Relaxed structures: Fd-3m Mg2GeO4(110) on Pmc21 ScAlN2(010) [wurtzite (10-10)]

1 cell of Mg2GeO4(110) on 3 of ScAlN2(010), with [1-10] along [10-1]; the film is strained by +4.0% and −1.0% in the plane and −0.4% along its normal. The learned potential PET-MAD placed the film on the substrate, for up to three pairs of terminations. DFT then relaxed up to 6 Å on each side of the interface, with the rest of the substrate held and the rest of the film rigid, and the same atoms of each slab alone.

The interface (24 Al, 14 Ge, 28 Mg, 48 N, 56 O and 24 Sc atoms), relaxed in r2SCAN+rVV10:
194
Lattice="3.3217 4.9339 0 -6.6435 4.9339 0 0 0 57.6" pbc="T T F"
N -3.328 2.862 7.016
N -0.006 2.862 7.016
Sc -3.328 4.903 6.991
Sc -0.006 4.903 6.991
N -3.328 7.796 7.016
Sc -3.328 9.837 6.991
Al -1.668 2.433 7.853
Al -4.989 7.366 7.853
Al -1.668 7.366 7.853
N -4.989 5.445 7.998
N -1.667 5.445 7.998
N 1.654 5.445 7.998
N -1.666 2.97 9.667
N 1.655 2.97 9.667
N -1.666 7.904 9.667
Al -4.988 4.844 9.787
Al -1.666 4.844 9.787
Al 1.656 4.844 9.787
N -0.005 0.309 10.692
Sc -3.325 2.473 10.739
Sc -0.004 2.473 10.739
N -3.326 5.243 10.692
N -0.005 5.243 10.692
Sc -3.325 7.407 10.739
Sc 0 0.003 12.808
Sc -3.322 4.937 12.808
Sc 0 4.937 12.808
N -3.322 2.775 12.856
N 0 2.775 12.856
N -3.322 7.709 12.856
Al -1.661 2.375 13.784
Al -4.983 7.309 13.784
Al -1.661 7.309 13.784
N -4.983 5.431 13.902
N -1.661 5.431 13.902
N 1.661 5.431 13.902
N -1.661 2.964 15.555
N 1.661 2.964 15.555
N -1.661 7.897 15.555
Al -4.983 4.842 15.674
Al -1.661 4.842 15.674
Al 1.661 4.842 15.674
N 0 0.308 16.601
Sc -3.322 2.47 16.649
Sc 0 2.47 16.649
N -3.322 5.242 16.601
N 0 5.242 16.601
Sc -3.322 7.404 16.649
Sc 0 0.003 18.724
Sc -3.322 4.937 18.724
Sc 0 4.937 18.724
N -3.322 2.775 18.772
N 0 2.775 18.772
N -3.322 7.709 18.772
Al -1.661 2.375 19.699
Al -4.983 7.309 19.699
Al -1.661 7.309 19.699
N -4.983 5.431 19.818
N -1.661 5.431 19.818
N 1.661 5.431 19.818
N -1.661 2.964 21.47
N 1.661 2.964 21.47
N -1.661 7.897 21.47
Al -4.983 4.842 21.589
Al -1.661 4.842 21.589
Al 1.661 4.842 21.589
N 0 0.308 22.516
N -3.322 5.242 22.516
N 0 5.242 22.516
Sc -3.322 2.47 22.564
Sc 0 2.47 22.564
Sc -3.322 7.404 22.564
Sc -3.304 4.933 24.634
Sc -0.003 4.925 24.63
Sc 3.281 4.947 24.622
N -3.321 2.79 24.683
N -0.02 2.77 24.694
N -3.315 7.712 24.664
N -5.002 5.436 25.634
Al -4.971 7.316 25.579
Al -1.657 7.298 25.598
Al -1.688 2.377 25.653
N -1.628 5.421 25.735
N 1.618 5.433 25.744
N 1.736 2.972 27.353
Al -5.078 4.845 27.377
N -1.707 7.866 27.367
N -1.679 2.955 27.453
Al -1.603 4.861 27.523
Al 1.658 4.893 27.539
N -3.354 5.107 28.241
N -0.028 0.477 28.258
Sc 0.106 2.564 28.412
Sc -3.436 2.994 28.564
N 0.013 5.108 28.644
Sc -3.343 7.163 28.555
O -4.837 6.699 30.028
Mg -6.175 5.128 30.122
O -2.196 8.259 30.118
Mg -0.003 5.076 30.701
O -3.153 3.605 31.47
O 1.514 3.991 31.53
O -0.122 1.438 31.619
O -1.407 6.145 31.573
Ge -5.098 7.169 31.676
Ge -1.479 7.888 31.67
Mg -1.66 2.549 32.059
Mg -2.386 5.064 32.9
O -4.141 6.35 32.938
Mg 2.38 5.014 33.023
O -2.446 8.712 32.951
O -0.781 3.806 33.147
O 0.824 6.249 33.195
O 0.034 1.346 34.492
O -3.326 3.791 34.461
O 1.71 3.774 34.505
Mg -4.964 5.043 34.454
O -1.696 6.279 34.494
Mg -3.298 7.505 34.505
Ge 0.034 3.155 34.55
Ge -0.03 6.916 34.556
O -4.15 6.282 35.941
O -2.47 8.727 35.942
O -0.81 3.793 35.971
Mg -2.481 5.037 35.956
Mg 2.503 5.036 35.957
O 0.834 6.281 35.971
O 0.002 1.32 37.404
Mg -1.649 2.571 37.403
O -3.3 3.821 37.403
O 1.693 3.761 37.404
Mg 0.011 5.038 37.403
O -1.67 6.314 37.403
Ge -4.972 6.897 37.404
Ge -1.648 8.111 37.404
O -0.809 3.793 38.836
O 0.833 6.282 38.835
Mg -2.48 5.036 38.851
Mg 2.501 5.037 38.85
O -4.149 6.281 38.865
O -2.471 8.727 38.865
O -0.009 1.38 40.297
Ge 0.013 3.178 40.298
O -3.289 3.761 40.298
O 1.683 3.82 40.297
Mg -4.972 5.038 40.297
O -1.659 6.254 40.298
Ge 0.011 6.897 40.298
Mg -3.31 7.505 40.297
Mg -2.481 5.037 41.744
Mg 2.503 5.036 41.745
O -4.15 6.282 41.73
O -2.47 8.727 41.73
O -0.81 3.793 41.759
O 0.834 6.281 41.76
O 0.002 1.32 43.192
Mg -1.649 2.571 43.191
O -3.3 3.821 43.191
O 1.693 3.761 43.192
Mg 0.011 5.038 43.191
O -1.67 6.314 43.192
Ge -4.972 6.897 43.192
Ge -1.648 8.111 43.192
O -0.809 3.793 44.624
Mg -2.48 5.036 44.64
Mg 2.501 5.037 44.639
O 0.833 6.282 44.624
O -4.149 6.281 44.654
O -2.471 8.727 44.654
Ge 0.05 3.14 46.029
Ge -0.04 6.933 46.028
O 0.031 1.35 46.097
O -3.321 3.791 46.09
O 1.696 3.803 46.093
Mg -4.97 5.037 46.11
O -1.682 6.265 46.092
Mg -3.304 7.51 46.122
O -0.851 3.789 47.42
O 0.89 6.236 47.386
Mg 2.585 4.995 47.645
O -2.434 8.72 47.55
O -4.195 6.367 47.653
Mg -2.623 5.078 47.754
Mg -1.682 2.558 48.632
Mg -0.004 5.039 48.604
O -1.473 6.19 48.94
O -3.229 3.613 48.995
O 1.509 3.922 49.025
Ge -1.573 7.95 48.996
O -0.146 1.452 49.093
Ge -5.01 7.096 49.103
O -2.509 8.367 50.35
Mg -6.134 5.219 50.605
O -4.68 6.413 50.629

The strained slab of Fd-3m Mg2GeO4(110) alone (14 Ge, 28 Mg and 56 O atoms), relaxed in r2SCAN+rVV10:
98
Lattice="3.3217 4.9339 0 -6.6435 4.9339 0 0 0 34.56" pbc="T T F"
O -4.67 6.406 6.948
Mg -6.138 5.216 6.97
O -2.509 8.36 7.215
O -0.148 1.449 8.486
Ge -5.003 7.09 8.475
O -3.236 3.611 8.579
O 1.503 3.917 8.55
O -1.482 6.182 8.633
Ge -1.582 7.945 8.579
Mg -1.687 2.555 8.943
Mg -0.009 5.034 8.97
Mg -2.627 5.071 9.828
Mg 2.577 4.995 9.937
O -4.198 6.36 9.927
O -2.443 8.715 10.022
O -0.855 3.784 10.156
O 0.881 6.235 10.189
O 0.026 1.348 11.477
O -3.326 3.786 11.483
O 1.691 3.8 11.48
Mg -4.975 5.034 11.467
O -1.688 6.26 11.481
Mg -3.308 7.506 11.461
Ge 0.046 3.136 11.551
Ge -0.045 6.929 11.552
Mg -2.486 5.034 12.939
Mg 2.498 5.033 12.94
O -4.155 6.279 12.924
O -2.475 8.724 12.925
O -0.815 3.79 12.954
O 0.829 6.278 12.954
O -0.003 1.317 14.387
Mg -1.654 2.568 14.386
O -3.305 3.817 14.386
O 1.688 3.758 14.387
Mg 0.006 5.035 14.386
O -1.675 6.311 14.386
Ge -4.977 6.894 14.387
Ge -1.653 8.108 14.387
O -0.814 3.79 15.819
Mg -2.485 5.033 15.834
Mg 2.496 5.034 15.833
O -4.154 6.278 15.848
O 0.828 6.279 15.818
O -2.476 8.723 15.848
O -0.014 1.377 17.28
Ge 0.008 3.174 17.281
O -3.294 3.758 17.281
O 1.678 3.817 17.28
Mg -4.977 5.035 17.28
O -1.664 6.251 17.281
Ge 0.006 6.894 17.281
Mg -3.315 7.502 17.28
O -0.815 3.79 18.742
Mg -2.486 5.034 18.727
Mg 2.498 5.033 18.729
O -4.155 6.279 18.712
O 0.829 6.278 18.743
O -2.475 8.724 18.713
O -0.003 1.317 20.175
Mg -1.654 2.568 20.174
O -3.305 3.817 20.174
O 1.688 3.758 20.175
Mg 0.006 5.035 20.174
O -1.675 6.311 20.175
Ge -4.977 6.894 20.175
Ge -1.653 8.108 20.175
O -0.814 3.79 21.607
Mg -2.485 5.033 21.623
Mg 2.496 5.034 21.622
O -4.154 6.278 21.637
O 0.828 6.279 21.607
O -2.476 8.723 21.636
Ge 0.045 3.136 23.012
Ge -0.045 6.93 23.011
O 0.026 1.347 23.08
O -3.326 3.788 23.073
O 1.691 3.8 23.076
Mg -4.975 5.034 23.093
O -1.687 6.262 23.075
Mg -3.309 7.507 23.105
O -0.856 3.786 24.403
O 0.884 6.233 24.368
O -2.439 8.717 24.533
Mg 2.58 4.992 24.628
O -4.2 6.364 24.636
Mg -2.628 5.075 24.737
Mg -1.688 2.555 25.615
Mg -0.009 5.036 25.587
O -1.478 6.187 25.923
O -3.234 3.61 25.978
O 1.504 3.919 26.008
Ge -1.578 7.947 25.979
O -0.151 1.449 26.076
Ge -5.015 7.093 26.086
O -2.514 8.364 27.333
Mg -6.139 5.216 27.588
O -4.686 6.41 27.612

The interface (24 Al, 14 Ge, 28 Mg, 48 N, 56 O and 24 Sc atoms), relaxed in r2SCAN+rVV10:
194
Lattice="3.3217 4.9339 0 -6.6435 4.9339 0 0 0 57.6" pbc="T T F"
N -3.328 2.862 7.216
N -0.006 2.862 7.216
Sc -3.328 4.903 7.191
Sc -0.006 4.903 7.191
N -3.328 7.796 7.216
Sc -3.328 9.837 7.191
Al -1.668 2.433 8.053
Al -4.989 7.366 8.053
Al -1.668 7.366 8.053
N -4.989 5.445 8.198
N -1.667 5.445 8.198
N 1.654 5.445 8.198
N -1.666 2.97 9.867
N 1.655 2.97 9.867
N -1.666 7.904 9.867
Al -4.988 4.844 9.987
Al -1.666 4.844 9.987
Al 1.656 4.844 9.987
N -0.005 0.309 10.892
Sc -3.325 2.473 10.939
Sc -0.004 2.473 10.939
N -3.326 5.243 10.892
N -0.005 5.243 10.892
Sc -3.325 7.407 10.939
Sc 0 0.003 13.008
Sc -3.322 4.937 13.008
Sc 0 4.937 13.008
N -3.322 2.775 13.056
N 0 2.775 13.056
N -3.322 7.709 13.056
Al -1.661 2.375 13.983
Al -4.983 7.309 13.983
Al -1.661 7.309 13.983
N -4.983 5.431 14.102
N -1.661 5.431 14.102
N 1.661 5.431 14.102
N -1.661 2.964 15.755
N 1.661 2.964 15.755
N -1.661 7.897 15.755
Al -4.983 4.842 15.873
Al -1.661 4.842 15.873
Al 1.661 4.842 15.873
N 0 0.308 16.801
Sc -3.322 2.47 16.849
Sc 0 2.47 16.849
N -3.322 5.242 16.801
N 0 5.242 16.801
Sc -3.322 7.404 16.849
Sc 0 0.003 18.924
Sc -3.322 4.937 18.924
Sc 0 4.937 18.924
N -3.322 2.775 18.972
N 0 2.775 18.972
N -3.322 7.709 18.972
Al -1.661 2.375 19.899
Al -4.983 7.309 19.899
Al -1.661 7.309 19.899
N -4.983 5.431 20.018
N -1.661 5.431 20.018
N 1.661 5.431 20.018
N -1.661 2.964 21.67
N 1.661 2.964 21.67
N -1.661 7.897 21.67
Al -4.983 4.842 21.789
Al -1.661 4.842 21.789
Al 1.661 4.842 21.789
N 0 0.308 22.716
N -3.322 5.242 22.716
N 0 5.242 22.716
Sc -3.322 2.47 22.764
Sc 0 2.47 22.764
Sc -3.322 7.404 22.764
Sc -6.599 4.949 24.835
Sc -3.298 4.923 24.821
Sc 0.012 4.925 24.837
N -3.294 2.76 24.856
N 0.023 2.772 24.907
N -3.285 7.728 24.878
Al -1.661 2.36 25.803
Al -4.933 7.319 25.83
Al -1.623 7.298 25.782
N -4.926 5.447 25.917
N -1.66 5.413 25.928
N 1.688 5.415 25.894
N -1.513 7.918 27.52
N -1.753 2.916 27.6
N 1.737 2.936 27.633
Al -1.718 4.827 27.71
Al 1.714 4.826 27.66
Al -4.875 4.929 27.707
N 0.065 0.314 28.536
N 0.002 5.054 28.54
Sc -0.055 2.714 28.631
N -3.259 5.438 28.701
Sc -3.086 7.616 28.686
Sc -0.018 7.117 28.783
O -1.505 8.098 30.228
O -1.513 1.903 30.432
Mg -0.257 0.408 30.457
Mg -3.637 4.697 30.53
O -5.484 6.253 31.64
O -3.815 8.828 31.756
O -2.431 3.91 31.948
Ge -2.254 2.148 31.997
Mg -1.953 7.625 32.031
O -0.496 6.31 32.115
Ge 1.683 2.775 32.455
Mg -1.276 4.888 33.144
Mg -6.221 5.121 33.336
O -3.496 6.8 33.296
O -1.284 1.435 33.368
O 0.465 3.706 33.374
O -4.75 3.839 33.527
O -2.159 3.926 34.818
Mg 1.13 5.184 34.826
Mg -0.537 2.657 34.886
Ge -3.837 3.254 34.876
O -5.534 6.386 34.9
O -0.543 6.382 34.878
O -3.877 8.898 34.923
Ge -3.912 7.116 35.006
O -1.36 1.462 36.307
O -4.664 3.908 36.336
O 0.319 3.907 36.306
Mg -6.333 5.154 36.322
Mg -1.35 5.152 36.321
O -3.021 6.397 36.336
Ge -2.183 2.078 37.769
Ge 1.141 3.292 37.768
O -2.161 3.876 37.768
Mg -3.841 5.151 37.768
O -5.524 6.428 37.769
O -0.531 6.369 37.768
Mg -2.182 7.618 37.768
O -3.833 8.869 37.769
O -1.36 1.463 39.23
O -4.664 3.907 39.2
O 0.318 3.908 39.23
Mg -6.332 5.152 39.215
Mg -1.351 5.154 39.216
O -3.021 6.396 39.201
Mg -0.521 2.684 40.662
Ge -3.841 3.292 40.663
O -2.172 3.935 40.663
Mg 1.141 5.151 40.662
O -5.514 6.369 40.662
O -0.541 6.428 40.663
Ge -3.844 7.012 40.663
O -3.822 8.809 40.662
O -1.36 1.462 42.095
O -4.664 3.908 42.124
O 0.319 3.907 42.094
Mg -6.333 5.154 42.11
Mg -1.35 5.152 42.109
O -3.021 6.397 42.124
Ge -2.183 2.078 43.557
Ge 1.141 3.292 43.557
O -2.161 3.876 43.556
Mg -3.841 5.151 43.556
O -5.524 6.428 43.557
O -0.531 6.369 43.556
Mg -2.182 7.618 43.556
O -3.833 8.869 43.557
O -1.36 1.463 45.018
O -4.664 3.907 44.989
O 0.318 3.908 45.019
Mg -6.332 5.152 45.003
Mg -1.351 5.154 45.005
O -3.021 6.396 44.989
Mg -0.583 2.683 46.431
Ge -3.826 3.28 46.444
O -2.18 3.949 46.437
Mg 1.119 5.209 46.439
O -0.547 6.419 46.44
O -5.49 6.416 46.494
Ge -3.795 6.991 46.467
O -3.862 8.793 46.498
O -4.695 3.936 47.836
O 0.27 3.933 47.825
O -1.314 1.422 47.882
Mg -6.319 5.139 47.894
O -3.044 6.429 48.006
Mg -1.348 5.168 48.056
Ge 1.298 3.122 48.922
O -2.187 3.851 49.282
O -0.517 6.438 49.323
Ge -2.181 2.09 49.404
Mg -3.802 4.957 49.377
O -5.459 6.417 49.38
Mg -2.006 7.702 49.383
O -3.901 8.813 49.41
Mg 0.132 0.344 50.75
O -4.98 4.176 50.67
O -1.323 1.522 50.773

The strained slab of Fd-3m Mg2GeO4(110) alone (14 Ge, 28 Mg and 56 O atoms), relaxed in r2SCAN+rVV10:
98
Lattice="3.3217 4.9339 0 -6.6435 4.9339 0 0 0 33.6" pbc="T T F"
O -1.201 1.453 6.684
Mg -6.379 5.211 6.691
O -4.848 4.104 6.793
Ge -2.051 2.022 8.058
Mg -3.672 4.885 8.08
O -5.332 6.356 8.083
O -0.386 6.369 8.143
Mg -1.878 7.631 8.071
O -3.778 8.752 8.054
O -2.055 3.784 8.179
Ge 1.424 3.059 8.539
Mg -1.219 5.101 9.413
O -2.915 6.358 9.463
O -1.188 1.357 9.585
O -4.565 3.864 9.625
O 0.4 3.864 9.644
Mg -6.193 5.07 9.557
Mg -0.454 2.614 11.034
Ge -3.699 3.211 11.021
O -2.054 3.88 11.027
Mg 1.25 5.138 11.024
O -5.363 6.339 10.976
O -0.417 6.351 11.024
Ge -3.67 6.921 11
O -3.728 8.725 10.971
O -1.232 1.392 12.447
O 0.447 3.837 12.446
O -4.536 3.838 12.476
Mg -6.205 5.083 12.462
Mg -1.221 5.082 12.461
O -2.892 6.326 12.476
Ge -2.054 2.008 13.909
Ge 1.27 3.222 13.908
O -2.032 3.805 13.908
Mg -3.713 5.081 13.908
O -0.402 6.299 13.908
O -5.395 6.358 13.908
Mg -2.053 7.548 13.908
O -3.704 8.799 13.909
O -4.535 3.837 15.34
O -2.893 6.326 15.341
O -1.231 1.393 15.37
O 0.447 3.838 15.37
Mg -6.204 5.082 15.355
Mg -1.222 5.083 15.356
Mg -0.392 2.614 16.802
Ge -3.713 3.222 16.802
O -2.043 3.865 16.803
Mg 1.27 5.081 16.802
O -5.385 6.299 16.802
O -0.413 6.358 16.802
Ge -3.715 6.942 16.803
O -3.693 8.739 16.802
O -1.232 1.392 18.235
O 0.447 3.837 18.234
Mg -1.221 5.082 18.249
O -4.536 3.838 18.264
Mg -6.205 5.083 18.25
O -2.892 6.326 18.264
Ge -2.054 2.008 19.697
Ge 1.27 3.222 19.696
O -2.032 3.805 19.696
Mg -3.713 5.081 19.696
O -0.402 6.299 19.696
O -5.395 6.358 19.697
Mg -2.053 7.548 19.696
O -3.704 8.799 19.697
O -4.535 3.837 21.128
Mg -6.204 5.082 21.143
Mg -1.222 5.083 21.144
O -2.893 6.326 21.129
O -1.231 1.393 21.158
O 0.447 3.838 21.158
Mg -0.454 2.613 22.571
Ge -3.698 3.209 22.584
O -2.052 3.878 22.577
Mg 1.247 5.139 22.579
O -5.362 6.345 22.633
O -0.418 6.349 22.58
Ge -3.666 6.92 22.607
O -3.733 8.723 22.638
O -1.185 1.352 24.021
O -4.567 3.865 23.975
O 0.399 3.862 23.965
Mg -6.19 5.069 24.033
O -2.915 6.358 24.146
Mg -1.219 5.097 24.196
Ge 1.427 3.052 25.062
O -2.058 3.78 25.422
Ge -2.053 2.019 25.544
Mg -3.673 4.886 25.517
O -5.33 6.347 25.52
O -0.388 6.368 25.463
Mg -1.878 7.631 25.523
O -3.772 8.742 25.549
O -4.851 4.106 26.81
O -1.195 1.452 26.913
Mg -6.383 5.208 26.89
